Relaxed structures from a DFT study of randomly placed Si atoms on Hf sites in HfSi2 (Cmcm); 5.9 per 100 lattice sites, or 18% of the Hf sites

They can include metastable forms, forms that only their symmetry keeps from distorting, and reference structures, such as a clean host or a free molecule. Many lattices were held, and may come from another functional. Learned potentials proposed many of the starting structures, and made any amorphous part.

A periodic cell (56 Hf and 148 Si atoms), relaxed in PBEsol with the lattice free:
204
Lattice="-0.0084 -14.4805 0.0004 3.626 0.0025 -14.4743 14.6195 0.0082 3.6473" pbc="T T T"
Si 5.597 -13.734 -13.663
Si 3.576 -10.87 -13.596
Si 7.288 -10.874 -13.555
Si 5.411 -3.623 -13.6
Hf 3.592 -1.543 -13.609
Hf 5.431 -8.775 -13.549
Si 7.253 -6.49 -13.536
Hf 3.633 -13.01 -11.893
Si 5.433 -11.014 -11.876
Si 7.287 -3.707 -11.861
Hf 10.917 -12.979 -11.781
Si 9.121 -10.896 -11.768
Si 12.76 -10.874 -11.766
Si 10.968 -8.003 -11.804
Si 3.572 -7.939 -11.798
Hf 5.417 -5.665 -11.776
Si 9.077 -0.704 -11.752
Hf 7.238 -12.978 -11.678
Si 7.166 -8.067 -11.679
Si 14.534 -7.927 -11.728
Hf 9.101 -5.73 -11.726
Si 10.919 -3.628 -11.722
Si 3.649 -3.443 -11.689
Si 5.286 -0.792 -11.739
Si 12.751 -0.805 -11.74
Si 12.751 -5.422 -11.261
Si 7.173 -1.7 -10.518
Si 5.216 -9.149 -10.409
Si 16.403 -13.762 -9.951
Si 12.766 -13.644 -9.962
Si 3.554 -11.01 -10.001
Si 10.95 -10.865 -9.975
Si 14.581 -10.871 -9.955
Si 7.31 -10.783 -10.016
Hf 9.128 -8.752 -10.027
Hf 16.392 -8.762 -9.97
Si 3.634 -6.508 -9.953
Si 9.108 -13.694 -9.898
Hf 12.737 -8.78 -9.899
Si 10.963 -6.565 -9.914
Si 7.239 -6.499 -9.918
Si 16.42 -3.679 -9.936
Si 5.457 -3.57 -9.925
Si 9.072 -3.569 -9.945
Hf 10.907 -1.468 -9.93
Hf 14.612 -1.516 -9.918
Si 5.29 -13.867 -9.797
Si 14.732 -6.363 -9.833
Si 17.95 -6.202 -9.764
Si 12.739 -3.487 -9.834
Si 4.301 -1.535 -9.031
Hf 7.269 -12.832 -8.172
Si 16.393 -10.883 -8.158
Si 5.619 -10.54 -8.224
Si 3.861 -8.149 -8.25
Hf 14.612 -12.991 -8.13
Hf 10.952 -12.932 -8.13
Si 12.786 -10.886 -8.142
Si 9.156 -10.763 -8.126
Si 7.326 -8.097 -8.124
Si 14.612 -8.006 -8.122
Hf 5.462 -5.697 -8.115
Hf 9.131 -5.716 -8.139
Hf 12.736 -5.695 -8.133
Si 7.29 -3.575 -8.125
Si 10.886 -3.593 -8.131
Si 14.614 -3.642 -8.111
Si 8.918 -0.861 -8.146
Si 12.762 -0.737 -8.148
Si 4.195 -12.51 -8.026
Si 10.739 -8.192 -8.035
Si 3.634 -3.691 -8.025
Si 16.546 -0.793 -8.008
Si 6.48 -1.103 -7.898
Si 16.51 -5.26 -7.543
Si 5.423 -13.832 -6.436
Si 2.039 -13.714 -6.369
Si 9.077 -13.693 -6.357
Hf 1.842 -8.77 -6.411
Si 3.601 -6.526 -6.386
Si 12.738 -3.472 -6.438
Hf 10.918 -1.452 -6.361
Si 12.792 -13.65 -6.32
Si 16.616 -13.561 -6.262
Si 7.261 -10.864 -6.296
Si 11.008 -10.895 -6.317
Si 14.587 -10.876 -6.33
Si 3.677 -10.788 -6.335
Hf 12.763 -8.784 -6.337
Hf 16.436 -8.818 -6.27
Si 7.335 -6.559 -6.307
Si 10.909 -6.602 -6.313
Si 14.583 -6.439 -6.333
Si 1.803 -3.633 -6.321
Si 9.062 -3.556 -6.329
Hf 3.684 -1.562 -6.285
Hf 14.581 -1.498 -6.315
Hf 5.491 -8.704 -6.248
Si 5.453 -3.702 -6.248
Si 16.586 -3.283 -6.167
Si 9.133 -9.223 -6.013
Si 6.989 -1.806 -5.63
Si 12.593 -5.407 -5.035
Si 3.438 -12.499 -4.581
Hf 1.778 -5.758 -4.557
Si 10.911 -3.55 -4.558
Si 1.8 -0.795 -4.558
Si 9.049 -0.797 -4.598
Si 16.598 -0.767 -4.601
Hf 7.249 -12.956 -4.48
Hf 10.962 -12.995 -4.517
Hf 14.644 -13.005 -4.502
Si 12.806 -10.892 -4.517
Si 16.419 -10.946 -4.529
Si 1.705 -10.766 -4.545
Si 5.483 -10.848 -4.515
Si 7.543 -8.107 -4.457
Si 10.74 -8.07 -4.462
Si 3.609 -8.007 -4.508
Si 14.575 -7.968 -4.504
Hf 5.426 -5.78 -4.52
Hf 9.136 -5.666 -4.513
Hf 16.418 -5.698 -4.538
Si 3.615 -3.679 -4.514
Si 14.57 -3.677 -4.525
Si 12.771 -0.779 -4.525
Si 9.127 -10.99 -4.405
Si 7.258 -3.79 -4.386
Si 5.346 -0.522 -4.425
Si 11.2 -6.313 -2.879
Si 2.041 -13.727 -2.763
Si 3.619 -10.743 -2.761
Si 14.418 -6.292 -2.819
Si 9.094 -13.751 -2.718
Si 12.813 -13.707 -2.69
Si 11.048 -10.963 -2.69
Si 14.592 -10.874 -2.721
Si 7.293 -10.821 -2.693
Hf 12.755 -8.769 -2.707
Hf 1.766 -8.715 -2.717
Hf 5.475 -8.727 -2.722
Si 7.313 -6.503 -2.732
Si 3.6 -6.406 -2.693
Si 1.788 -3.66 -2.721
Si 5.435 -3.66 -2.674
Si 12.772 -3.657 -2.722
Si 9.135 -3.59 -2.702
Hf 3.626 -1.594 -2.718
Hf 7.26 -1.544 -2.739
Hf 10.949 -1.509 -2.731
Hf 14.616 -1.545 -2.746
Si 5.141 -13.503 -2.614
Si 9.428 -9.129 -2.516
Si 3.414 -12.468 -1.025
Si 14.601 -7.957 -0.973
Hf 9.145 -5.706 -0.957
Hf 7.279 -12.973 -0.914
Hf 10.959 -13.006 -0.891
Hf 14.653 -12.99 -0.886
Si 5.488 -10.85 -0.898
Si 12.797 -10.865 -0.894
Si 1.697 -10.767 -0.923
Si 3.629 -8.029 -0.908
Si 7.345 -7.982 -0.9
Si 10.937 -7.836 -0.937
Hf 1.772 -5.754 -0.872
Hf 5.467 -5.761 -0.888
Si 3.622 -3.674 -0.886
Si 7.294 -3.64 -0.916
Si 10.95 -3.605 -0.904
Si 14.589 -3.626 -0.892
Si 12.788 -0.855 -0.913
Si 1.818 -0.812 -0.946
Si 9.105 -0.849 -0.911
Si 5.446 -0.723 -0.924
Si 9.133 -10.929 -0.843
Hf 12.759 -5.709 -0.843
Si 5.304 -13.606 0.825
Si 9.108 -13.726 0.9
Si 12.809 -13.728 0.894
Si 7.301 -10.852 0.915
Si 10.976 -10.861 0.91
Si 14.578 -10.847 0.913
Hf 5.451 -8.755 0.922
Hf 9.155 -8.761 0.884
Hf 12.768 -8.731 0.905
Si 14.597 -6.476 0.91
Si 9.121 -3.687 0.919
Si 5.485 -3.642 0.89
Si 12.775 -3.595 0.914
Hf 3.637 -1.537 0.905
Hf 7.287 -1.544 0.918
Hf 10.934 -1.529 0.908
Hf 14.605 -1.54 0.908
Si 7.446 -6.343 0.985
Si 10.746 -6.314 1.026
Hf 10.967 -12.981 2.693
Hf 14.635 -12.99 2.703
Si 12.776 -10.868 2.714
Hf 12.773 -5.717 2.667
Si 10.95 -3.631 2.734
Si 14.59 -3.631 2.71
Si 12.771 -0.83 2.702
Si 14.594 -7.909 2.802

A periodic cell (56 Hf and 148 Si atoms), relaxed in PBEsol with the lattice free:
204
Lattice="-3.6545 -0.0143 14.4962 0.0304 14.4407 -3.6309 -14.6104 -0.0277 -3.622" pbc="T T T"
Hf -14.631 12.824 -6.363
Si -5.673 13.977 -4.666
Si -14.571 6.376 -4.557
Si -9.134 13.573 -4.581
Si -14.535 10.667 -4.543
Si -10.883 10.798 -4.471
Si -12.902 13.543 -4.441
Si -12.547 9.076 -3.988
Si -4.19 12.627 -3.464
Hf -9.073 5.704 -2.783
Si -3.599 7.906 -2.761
Si -14.521 7.992 -2.818
Si -1.817 10.775 -2.761
Si -12.711 0.663 -2.73
Si -14.587 3.575 -2.734
Si -7.261 3.708 -2.682
Hf -12.765 5.676 -2.689
Hf -5.46 5.727 -2.713
Si -10.908 7.843 -2.676
Si -7.28 7.901 -2.674
Si -5.508 10.73 -2.727
Si -9.094 10.8 -2.72
Hf -10.934 12.926 -2.713
Hf -7.238 12.902 -2.74
Si -10.944 3.68 -2.631
Si -12.892 11.085 -2.638
Si -2.709 13.097 -1.721
Hf -3.629 1.519 -0.965
Hf -12.762 8.766 -0.993
Si -12.928 13.507 -1.009
Si -9.057 13.65 -0.951
Si -5.339 13.686 -1.002
Hf -14.548 1.478 -0.947
Hf -10.916 1.505 -0.908
Si -12.796 3.587 -0.894
Si -5.387 3.627 -0.916
Si -1.797 3.598 -0.921
Si -3.606 6.409 -0.913
Si -14.577 6.534 -0.902
Hf -9.114 8.727 -0.896
Hf -5.423 8.716 -0.906
Hf -1.821 8.718 -0.919
Si -10.911 10.824 -0.911
Si -7.265 10.823 -0.894
Si -3.621 10.788 -0.901
Si -14.609 10.887 -0.89
Si -9.186 3.831 -0.805
Si -10.749 6.306 -0.777
Si -7.428 6.343 -0.784
Si -7.357 2.104 -0.692
Si -0.826 12.928 -0.116
Si -9.018 0.737 0.808
Hf -10.917 12.972 0.833
Si -12.787 0.72 0.906
Si -1.813 0.709 0.948
Si -5.514 0.9 0.854
Si -11.022 3.545 0.938
Si -14.598 3.571 0.896
Si -3.6 3.596 0.901
Hf -12.794 5.696 0.89
Hf -5.41 5.715 0.885
Hf -1.798 5.701 0.901
Si -10.999 8.027 0.907
Si -7.306 8.031 0.907
Si -3.6 8.02 0.916
Si -16.419 10.803 0.934
Si -5.437 10.835 0.91
Si -1.796 10.825 0.903
Si -12.756 10.855 0.853
Si -9.09 10.872 0.888
Hf -3.596 12.914 0.882
Hf -7.219 12.961 0.876
Si -7.317 3.815 1.034
Si -14.401 8.058 1.021
Hf -14.569 12.9 0.994
Si -9.345 5.371 1.454
Si -7.331 6.399 2.618
Hf -10.924 1.428 2.695
Hf -14.612 1.458 2.714
Hf -7.28 1.51 2.694
Hf -3.617 1.487 2.708
Si -16.409 3.597 2.698
Si -12.784 3.57 2.71
Si -5.41 3.592 2.721
Si -1.779 3.593 2.706
Si -3.622 6.429 2.715
Si -11.024 6.547 2.719
Hf -16.412 8.693 2.699
Hf -5.445 8.725 2.718
Hf -1.757 8.743 2.73
Si -12.275 9.277 2.674
Si -14.59 10.744 2.731
Si -3.618 10.82 2.727
Si -7.237 10.859 2.704
Si -1.644 13.532 2.665
Si -5.401 13.672 2.698
Si -9.139 3.429 2.847
Si -14.675 6.406 2.79
Hf -9.132 8.841 2.79
Si -10.815 11.193 2.792
Si -9.171 13.608 2.789
Si -16.412 13.693 2.807
Si -12.562 13.623 2.861
Si -1.726 0.589 4.437
Hf -9.137 5.646 4.422
Si -14.426 8.103 4.428
Si -12.778 0.633 4.499
Si -16.427 0.669 4.516
Si -9.076 0.707 4.533
Si -5.452 0.785 4.506
Si -14.549 3.512 4.514
Si -10.987 3.564 4.528
Si -7.247 3.598 4.535
Si -3.596 3.595 4.5
Hf -5.452 5.706 4.533
Hf -1.778 5.71 4.49
Si -7.264 7.828 4.534
Si -16.433 10.794 4.524
Si -5.44 10.815 4.526
Si -9.116 11.09 4.494
Hf -14.564 12.844 4.52
Hf -3.601 12.938 4.527
Hf -7.211 12.959 4.508
Hf -12.756 5.678 4.558
Si -3.62 7.926 4.557
Si -11.011 8.031 4.579
Si -12.833 10.686 4.63
Si -16.18 5.36 4.813
Si -11.357 12.646 5.157
Si -8.938 9.039 5.777
Si -9.18 13.601 6.228
Hf -14.573 1.42 6.31
Hf -10.948 1.455 6.267
Hf -3.587 1.488 6.302
Si -12.798 3.555 6.304
Si -9.119 3.563 6.288
Si -5.42 3.566 6.324
Si -14.612 6.529 6.344
Hf -16.417 8.665 6.298
Hf -5.447 8.707 6.342
Si -7.23 10.821 6.327
Si -3.627 10.816 6.333
Si -16.417 13.573 6.311
Si -5.444 13.641 6.335
Hf -7.284 1.497 6.355
Si -16.4 3.485 6.389
Si -7.472 6.245 6.43
Si -3.471 6.273 6.414
Si -10.825 6.469 6.398
Si -10.923 10.559 6.433
Si -14.626 10.751 6.361
Hf -12.842 8.627 6.463
Si -12.952 13.883 6.481
Si -7.467 7.986 8.037
Si -10.705 8.227 7.991
Si -5.415 0.828 8.137
Si -11.035 3.408 8.129
Si -3.615 3.618 8.141
Si -7.256 3.655 8.112
Si -9.476 5.26 8.136
Hf -16.409 5.626 8.132
Hf -12.774 5.613 8.132
Hf -5.439 5.688 8.115
Si -3.607 7.925 8.106
Si -16.454 10.673 8.123
Si -5.45 10.81 8.129
Hf -10.974 12.808 8.077
Si -9.26 0.83 8.203
Si -14.59 3.483 8.156
Si -9.115 10.741 8.151
Si -12.826 10.762 8.175
Hf -14.71 12.771 8.216
Hf -7.337 12.895 8.166
Hf -3.67 12.906 8.172
Si -12.753 0.908 8.268
Si -14.794 8.068 8.3
Si -16.168 0.913 8.361
Si -7.4 6.354 9.83
Si -10.858 6.514 9.844
Hf -7.251 1.504 9.91
Si -5.438 3.599 9.944
Si -14.616 6.369 9.94
Si -3.578 6.427 9.93
Hf -5.451 8.639 9.917
Si -7.247 10.645 9.869
Si -3.638 10.761 9.931
Hf -3.605 1.481 9.989
Si -16.389 3.485 9.966
Si -9.108 3.544 9.973
Si -12.85 3.566 9.978
Hf -12.738 8.652 9.967
Hf -9.116 8.683 10.01
Si -10.958 10.774 9.953
Si -5.536 13.626 9.994
Si -11.078 1.877 10.149
Si -14.361 1.598 10.635
Si -9.292 0.888 11.574
Hf -5.462 5.704 11.74
Si -5.464 0.741 11.772
Si -7.255 3.598 11.753
Si -3.651 3.589 11.787
Si -3.521 8.037 11.828
Si -12.326 0.872 12.024
Hf -3.649 1.466 13.593

A periodic cell (56 Hf and 148 Si atoms), relaxed in PBEsol with the lattice free:
204
Lattice="-3.6505 0.0014 14.4781 3.6783 -14.4235 0.0051 14.6305 -0.0216 3.6265" pbc="T T T"
Si 5.461 -13.625 0.899
Si 3.667 -10.806 0.925
Hf 5.497 -8.717 0.905
Si 1.805 -3.522 0.866
Hf 3.654 -1.482 0.959
Si 2.639 -5.757 1.803
Si 3.392 -7.989 2.515
Hf 3.654 -12.919 2.742
Hf 7.266 -12.911 2.677
Si 5.475 -10.813 2.71
Si 9.087 -10.81 2.702
Si 11.163 -8.114 2.748
Si 7.294 -7.945 2.687
Hf 5.444 -5.701 2.718
Hf 9.062 -5.696 2.709
Si 3.598 -3.644 2.708
Si 1.77 -0.724 2.742
Hf 10.93 -12.868 2.753
Si 12.818 -10.856 2.788
Si 10.959 -3.709 2.792
Si 7.27 -3.523 2.771
Si 8.903 -0.761 2.866
Si 5.571 -0.683 2.909
Si 16.509 -8.904 4.039
Si 16.474 -13.706 4.532
Si 7.291 -10.851 4.521
Si 11.044 -10.571 4.461
Hf 5.454 -8.7 4.485
Hf 9.096 -8.712 4.498
Si 3.529 -6.485 4.462
Si 10.95 -6.478 4.491
Si 7.271 -6.413 4.538
Si 1.75 -3.731 4.482
Si 5.482 -3.602 4.523
Si 12.761 -3.584 4.548
Hf 3.582 -1.598 4.483
Hf -0.025 -1.54 4.544
Hf 14.59 -1.518 4.526
Si 5.6 -13.586 4.639
Si 14.718 -10.853 4.595
Si 3.661 -10.819 4.555
Hf 1.822 -8.717 4.601
Si 9.189 -3.705 4.557
Hf 10.898 -1.515 4.562
Si 12.725 -13.627 4.68
Si 14.82 -6.041 4.738
Si 8.465 -13.493 4.896
Si 7.682 -1.826 4.898
Si 13.143 -9.057 5.068
Si 10.641 -12.697 5.597
Si 5.785 -0.94 6.075
Si 11.067 -8.054 6.237
Si 14.907 -7.89 6.23
Si 3.629 -3.734 6.208
Si 5.527 -10.904 6.313
Si 9.13 -10.825 6.326
Si 7.306 -8.041 6.316
Si 14.633 -3.692 6.317
Hf 14.688 -12.957 6.379
Hf 3.658 -12.939 6.357
Si 12.708 -11.084 6.432
Si 1.834 -10.842 6.352
Si 16.484 -10.789 6.379
Si 3.677 -7.984 6.351
Hf 1.817 -5.706 6.413
Hf 5.448 -5.739 6.353
Hf 9.132 -5.73 6.356
Hf 12.769 -5.7 6.353
Si 7.314 -3.684 6.422
Si -0.045 -3.624 6.352
Si 10.982 -3.641 6.371
Si 1.871 -0.842 6.379
Si 12.79 -0.838 6.351
Si 9.022 -0.771 6.576
Si 7.709 -12.859 7.142
Si 3.984 -1.722 7.54
Si 9.891 -13.641 7.794
Si 1.923 -3.292 8.001
Si 5.575 -13.648 8.102
Si 12.636 -13.376 8.065
Si 3.663 -10.824 8.146
Hf 5.512 -8.783 8.126
Hf 12.852 -8.752 8.084
Hf 1.81 -8.743 8.134
Hf 9.19 -8.749 8.122
Si 7.312 -6.465 8.144
Si 10.982 -6.486 8.141
Si 14.723 -6.406 8.096
Si 5.493 -3.648 8.13
Si 16.477 -13.679 8.185
Si 1.818 -13.619 8.151
Si 11.001 -10.853 8.199
Si 7.35 -10.759 8.212
Si 14.664 -10.838 8.173
Si 3.6 -6.507 8.248
Si 0.043 -6.416 8.248
Si 12.79 -3.651 8.159
Si 9.167 -3.632 8.188
Hf 11.007 -1.552 8.161
Hf -0.056 -1.49 8.153
Si 7.242 -1.873 8.584
Si 1.962 -5.117 9.585
Si 5.368 -0.681 9.74
Si 1.97 -0.859 9.849
Si 9.084 -0.689 9.835
Hf 3.671 -12.924 9.942
Si 11.018 -8.047 9.946
Si -0.069 -3.603 9.933
Si 3.768 -3.398 9.894
Hf 7.357 -12.926 9.966
Hf 14.621 -12.941 9.974
Si 5.503 -10.858 9.979
Si 1.84 -10.841 9.964
Si 9.172 -10.842 9.993
Si 12.812 -10.807 9.993
Si 3.679 -8.168 9.952
Si -0.008 -8.02 9.979
Si 7.326 -8.041 9.951
Si 14.589 -7.948 9.972
Hf 9.151 -5.776 9.988
Hf 12.805 -5.757 9.98
Hf 5.515 -5.75 9.953
Si 10.965 -3.65 9.978
Si -1.878 -0.771 9.953
Si 12.771 -0.827 9.982
Hf 11.004 -12.891 10.072
Si 7.33 -3.764 10.068
Si 5.499 -13.666 11.729
Hf 9.158 -8.737 11.734
Si 3.694 -6.561 11.669
Si 0.108 -6.394 11.68
Si 1.817 -3.418 11.654
Hf -0.014 -1.463 11.737
Hf 7.285 -1.524 11.668
Si 12.815 -13.771 11.837
Si 9.156 -13.749 11.781
Si 1.843 -13.603 11.773
Si 0.009 -10.801 11.762
Si 3.686 -10.83 11.775
Si 7.333 -10.85 11.763
Si 10.992 -10.806 11.799
Si 14.62 -10.839 11.786
Hf 1.825 -8.754 11.777
Hf 5.551 -8.758 11.811
Hf 12.78 -8.723 11.817
Si 10.978 -6.5 11.807
Si -1.853 -3.574 11.767
Si 5.468 -3.644 11.786
Si 9.146 -3.639 11.787
Si 12.766 -3.628 11.779
Hf 3.697 -1.48 11.801
Hf 10.91 -1.518 11.769
Si 7.318 -6.568 11.851
Si 2.04 -5.43 12.759
Hf 0.006 -12.916 13.568
Hf 3.675 -12.924 13.576
Hf 7.316 -12.916 13.598
Hf 10.961 -12.909 13.575
Hf 14.637 -12.93 13.608
Si 1.831 -10.831 13.581
Si 5.504 -10.844 13.597
Si 9.128 -10.757 13.622
Si 12.807 -10.834 13.604
Si 3.693 -8.006 13.582
Si 0.006 -7.863 13.612
Hf 5.491 -5.718 13.597
Hf 9.139 -5.699 13.616
Hf 12.764 -5.73 13.617
Hf -1.79 -5.646 13.551
Si 3.661 -3.598 13.6
Si 7.297 -3.55 13.606
Si 10.964 -3.611 13.608
Si -0.005 -3.546 13.566
Si -1.835 -0.802 13.578
Si 1.813 -0.761 13.569
Si 10.823 -8.086 13.683
Si 8.902 -0.97 13.708
Si 5.648 -0.862 13.685
Si 7.599 -8.246 13.8
Si 0.841 -5.894 14.692
Si 3.541 -6.358 15.297
Si 5.481 -13.677 15.43
Si 12.763 -13.682 15.386
Si 9.151 -13.637 15.427
Si 11.011 -10.867 15.387
Si 3.654 -10.802 15.369
Si 7.311 -10.774 15.406
Hf 5.49 -8.711 15.399
Si 7.318 -6.515 15.424
Si 1.826 -3.567 15.402
Si 5.429 -3.632 15.394
Si 9.118 -3.567 15.412
Hf 3.627 -1.486 15.366
Hf 10.945 -1.487 15.39
Hf 12.772 -8.727 15.454
Si 10.962 -6.5 15.451
Si 9.466 -8.96 15.808
Si 7.014 -1.773 15.842
Si 9.024 -0.852 17.146
Si 12.825 -10.91 17.154
Hf 9.167 -5.689 17.246
Si 10.962 -3.6 17.18
Hf 10.955 -12.904 17.275
Si 10.869 -7.894 17.502
